Relaxed structures from a DFT study of N on C's site next to interstitial H in C (Fd-3m)

They can include metastable forms, forms that only their symmetry keeps from distorting, and reference structures, such as a clean host or a free molecule. Many lattices were held, and may come from another functional. Learned potentials proposed many of the starting structures, and made any amorphous part.

A supercell with the defect (215 C, 1 H and 1 N atoms, charge +1, net moment 1 μB), relaxed in HSE06:
217
Lattice="0 0 10.6793 0 -10.6793 0 10.6793 0 0" pbc="T T T"
H 8.922 -1.758 0.021
C 4.01 -10.233 0.446
C 7.586 -10.241 0.441
C 5.79 -8.459 0.444
C 2.236 -8.443 0.449
C 0.446 -6.669 0.446
C 4.002 -6.677 0.444
C 7.563 -6.677 0.443
C 2.22 -4.889 0.444
C 5.764 -4.916 0.44
C 9.34 -4.896 0.44
C 7.516 -3.164 0.416
C 0.438 -3.093 0.441
C 4.002 -3.116 0.443
C 5.784 -1.339 0.44
C 0.488 -10.191 0.462
C 9.35 -8.446 0.45
C 2.233 -1.329 0.45
N 9.54 -1.139 0.64
C 3.125 -9.339 1.338
C 6.684 -9.35 1.337
C 10.249 -9.318 1.349
C 1.341 -7.555 1.338
C 4.898 -7.566 1.335
C 8.456 -7.561 1.336
C 3.114 -5.782 1.334
C 6.672 -5.788 1.331
C 10.234 -5.781 1.333
C 1.33 -3.996 1.337
C 4.891 -4.008 1.331
C 8.452 -4.002 1.316
C 3.119 -2.224 1.336
C 6.678 -2.228 1.317
C 1.361 -0.43 1.349
C 4.899 -0.446 1.333
C 10.293 -2.186 1.393
C 8.494 -0.386 1.393
C 2.241 -10.224 2.235
C 5.791 -10.236 2.223
C 4.011 -8.452 2.227
C 7.569 -8.451 2.228
C 0.455 -8.439 2.235
C 2.227 -6.668 2.227
C 5.786 -6.675 2.224
C 9.346 -6.669 2.226
C 0.444 -4.888 2.223
C 4.004 -4.894 2.224
C 7.564 -4.892 2.219
C 2.229 -3.11 2.228
C 5.788 -3.115 2.219
C 9.341 -3.093 2.217
C 4.01 -1.333 2.226
C 7.586 -1.338 2.218
C 9.362 -10.191 2.268
C 0.488 -1.317 2.268
C 1.343 -9.336 3.123
C 4.9 -9.344 3.115
C 8.46 -9.324 3.135
C 3.118 -7.561 3.116
C 6.675 -7.564 3.114
C 10.238 -7.555 3.12
C 1.336 -5.779 3.115
C 4.895 -5.785 3.112
C 8.455 -5.781 3.111
C 3.116 -4.004 3.114
C 6.676 -4.004 3.109
C 10.237 -3.996 3.109
C 1.356 -2.22 3.135
C 4.899 -2.225 3.111
C 8.459 -2.22 3.118
C 3.125 -0.442 3.12
C 6.684 -0.442 3.109
C 10.249 -0.43 3.141
C 0.455 -10.224 4.02
C 4.011 -10.232 4.007
C 7.569 -10.231 4.008
C 5.787 -8.454 4.005
C 2.23 -8.45 4.01
C 9.348 -8.443 4.016
C 0.447 -6.668 4.007
C 4.006 -6.673 4.005
C 7.565 -6.674 4.002
C 2.225 -4.892 4.005
C 5.784 -4.895 4
C 9.343 -4.889 4
C 0.449 -3.11 4.008
C 4.006 -3.114 4.002
C 7.565 -3.114 4.001
C 2.236 -1.331 4.016
C 5.79 -1.336 4
C 9.35 -1.329 4.013
C 3.118 -9.343 4.898
C 6.676 -9.345 4.895
C 10.238 -9.339 4.904
C 1.337 -7.561 4.898
C 4.895 -7.566 4.893
C 8.456 -7.562 4.897
C 3.114 -5.785 4.893
C 6.673 -5.788 4.888
C 10.235 -5.782 4.893
C 1.334 -4.004 4.895
C 4.892 -4.007 4.888
C 8.454 -4.005 4.889
C 3.117 -2.224 4.897
C 6.674 -2.226 4.889
C 10.236 -2.224 4.898
C 1.341 -0.442 4.904
C 4.898 -0.445 4.893
C 8.456 -0.443 4.898
C 2.227 -10.232 5.791
C 5.786 -10.235 5.784
C 9.346 -10.233 5.79
C 0.447 -8.452 5.791
C 4.006 -8.454 5.786
C 7.565 -8.457 5.785
C 2.225 -6.673 5.786
C 5.783 -6.677 5.781
C 9.343 -6.677 5.782
C 0.444 -4.894 5.784
C 4.002 -4.896 5.781
C 7.561 -4.901 5.775
C 2.222 -3.114 5.785
C 5.778 -3.118 5.775
C 9.343 -3.116 5.782
C 0.446 -1.333 5.79
C 4.002 -1.336 5.782
C 7.563 -1.336 5.782
C 1.336 -9.344 6.68
C 4.895 -9.347 6.674
C 8.455 -9.348 6.678
C 3.114 -7.566 6.674
C 6.673 -7.571 6.671
C 10.235 -7.566 6.677
C 1.333 -5.785 6.674
C 4.89 -5.79 6.669
C 8.451 -5.797 6.662
C 3.109 -4.007 6.671
C 6.665 -4.015 6.658
C 10.231 -4.008 6.671
C 1.331 -2.225 6.678
C 4.883 -2.229 6.662
C 8.45 -2.23 6.668
C 3.114 -0.445 6.677
C 6.672 -0.449 6.671
C 10.234 -0.446 6.678
C 9.339 -4.916 7.543
C 7.549 -3.13 7.539
C 5.763 -1.34 7.543
C 0.444 -10.236 7.571
C 4.004 -10.235 7.565
C 7.564 -10.24 7.567
C 2.225 -8.454 7.567
C 5.784 -8.459 7.564
C 9.343 -8.459 7.57
C 0.444 -6.675 7.565
C 4.002 -6.678 7.563
C 7.561 -6.684 7.558
C 2.22 -4.895 7.564
C 5.777 -4.902 7.556
C 0.44 -3.115 7.567
C 3.995 -3.118 7.558
C 2.22 -1.336 7.57
C 9.34 -1.339 7.563
C 6.665 -5.801 8.444
C 4.879 -4.015 8.444
C 8.438 -4.05 8.409
C 6.63 -2.242 8.409
C 3.116 -9.345 8.455
C 6.676 -9.35 8.455
C 10.237 -9.35 8.463
C 1.335 -7.564 8.455
C 4.892 -7.571 8.452
C 8.454 -7.569 8.454
C 3.109 -5.788 8.452
C 10.231 -5.788 8.451
C 1.33 -4.004 8.455
C 3.11 -2.226 8.454
C 10.217 -2.228 8.457
C 8.452 -0.463 8.457
C 1.33 -0.443 8.463
C 4.891 -0.449 8.451
C 2.229 -10.231 9.349
C 5.788 -10.24 9.344
C 0.449 -8.451 9.349
C 4.005 -8.457 9.345
C 7.565 -8.458 9.345
C 2.222 -6.674 9.345
C 5.778 -6.684 9.341
C 9.343 -6.677 9.343
C 0.44 -4.892 9.344
C 3.995 -4.901 9.341
C 7.549 -4.92 9.329
C 9.316 -3.164 9.295
C 2.222 -3.114 9.345
C 5.759 -3.13 9.329
C 7.516 -1.364 9.295
C 4.002 -1.336 9.343
C 9.341 -10.241 9.366
C 0.438 -1.338 9.366
C 8.231 -2.448 10.011
C 1.356 -9.324 10.239
C 4.899 -9.348 10.234
C 8.46 -9.341 10.239
C 3.117 -7.562 10.235
C 6.674 -7.569 10.233
C 10.236 -7.561 10.235
C 1.331 -5.781 10.234
C 4.883 -5.797 10.23
C 8.45 -5.791 10.229
C 3.11 -4.005 10.233
C 6.63 -4.05 10.216
C 10.217 -4.002 10.231
C 1.338 -2.22 10.239
C 4.888 -2.23 10.229
C 6.678 -0.463 10.231
C 3.119 -0.443 10.235
C 10.293 -0.386 10.273
